Relaxed point defects in YGe (Cmcm)

Each is one defect in a periodic cell, named by the atoms that it adds and removes. Nearby atoms may have rearranged, and its site needn't be the most stable one. Unless it was free, the lattice is the bulk crystal's, which may come from another functional.

One Y vacancy (Ge24Y23), relaxed in r2SCAN:
47
Lattice="-8.5571 0 3.9715 8.5571 0 7.943 -6.4178 11.5585 3.9715" pbc="T T T"
Ge -2.09 0.839 2.964
Ge 2.098 0.832 2.968
Y -2.136 4.285 2.972
Y -4.263 1.512 4.947
Y 0.012 1.523 4.928
Ge 0.002 4.303 4.947
Ge -8.552 4.15 4.964
Ge -4.283 4.297 4.958
Y -8.553 7.215 4.965
Y -4.28 7.255 4.964
Ge -8.561 10.739 4.966
Ge 2.13 0.842 6.947
Y -6.409 4.31 6.946
Y -2.135 4.315 6.949
Y 2.139 4.315 6.949
Ge -2.142 7.262 6.947
Y -10.694 10.043 6.949
Y -2.143 10.042 6.937
Y -6.414 10.115 6.917
Ge -2.13 0.849 6.951
Ge 6.455 0.833 6.959
Ge -10.694 7.258 6.951
Ge -6.418 7.3 6.952
Y -4.281 1.504 8.935
Ge -4.277 4.29 8.934
Ge 0.004 4.299 8.949
Ge 4.285 4.285 8.94
Y -4.277 7.246 8.938
Y 0.001 7.25 8.939
Y -8.552 7.251 8.933
Ge -12.832 10.736 8.933
Ge -8.562 10.704 8.933
Ge -4.26 10.69 8.934
Y -0.008 1.52 8.971
Y 4.256 1.503 8.952
Ge 2.088 0.833 10.936
Y -2.142 4.279 10.925
Y 2.14 4.307 10.924
Ge -2.132 7.243 10.923
Ge -6.416 7.261 10.924
Ge 2.141 7.3 10.919
Y -6.418 10.042 10.92
Y -2.134 10.03 10.935
Y 2.133 10.113 10.953
Y -4.28 7.241 12.907
Ge -8.576 10.697 12.909
Ge -4.274 10.694 12.908

One Ge vacancy (Ge23Y24), relaxed in r2SCAN:
47
Lattice="-8.5571 0 3.9715 8.5571 0 7.943 -6.4178 11.5585 3.9715" pbc="T T T"
Ge -2.132 0.91 2.967
Ge 2.131 0.907 2.97
Y -2.194 4.325 3.001
Ge -0.011 4.276 4.886
Y -4.28 1.518 4.969
Y 0 1.502 4.961
Y -8.557 1.584 4.965
Ge -4.295 4.302 4.974
Y -4.277 7.25 4.965
Y -8.556 7.383 4.965
Ge -8.544 10.718 4.967
Ge 2.137 0.864 6.949
Y 2.119 4.298 6.943
Ge -10.677 7.257 6.925
Ge -6.434 7.251 6.926
Y -6.418 10.059 6.947
Y -2.143 10.053 6.947
Ge -2.138 0.867 6.952
Ge 6.427 0.904 6.96
Y -6.372 4.323 6.979
Y -2.118 4.302 6.957
Ge -2.13 7.259 6.951
Y -10.7 10.063 6.957
Y -4.279 1.504 8.937
Y 0.003 1.502 8.939
Y 4.279 1.515 8.929
Ge -4.278 4.288 8.936
Ge 4.297 4.299 8.928
Y -8.559 7.241 8.928
Y -4.279 7.248 8.937
Y 0.004 7.242 8.944
Ge -12.849 10.727 8.935
Ge -8.557 10.706 8.931
Ge -4.28 10.691 8.933
Ge 0.011 4.278 9.013
Ge 2.131 0.911 10.934
Y -2.183 4.32 10.893
Y 2.194 4.321 10.9
Ge -6.426 7.248 10.919
Ge -2.12 7.247 10.944
Ge 2.122 7.253 10.946
Y -6.42 10.042 10.923
Y -2.136 10.051 10.92
Y 2.145 10.06 10.925
Y -4.28 7.252 12.906
Ge -8.554 10.699 12.911
Ge -4.278 10.697 12.91
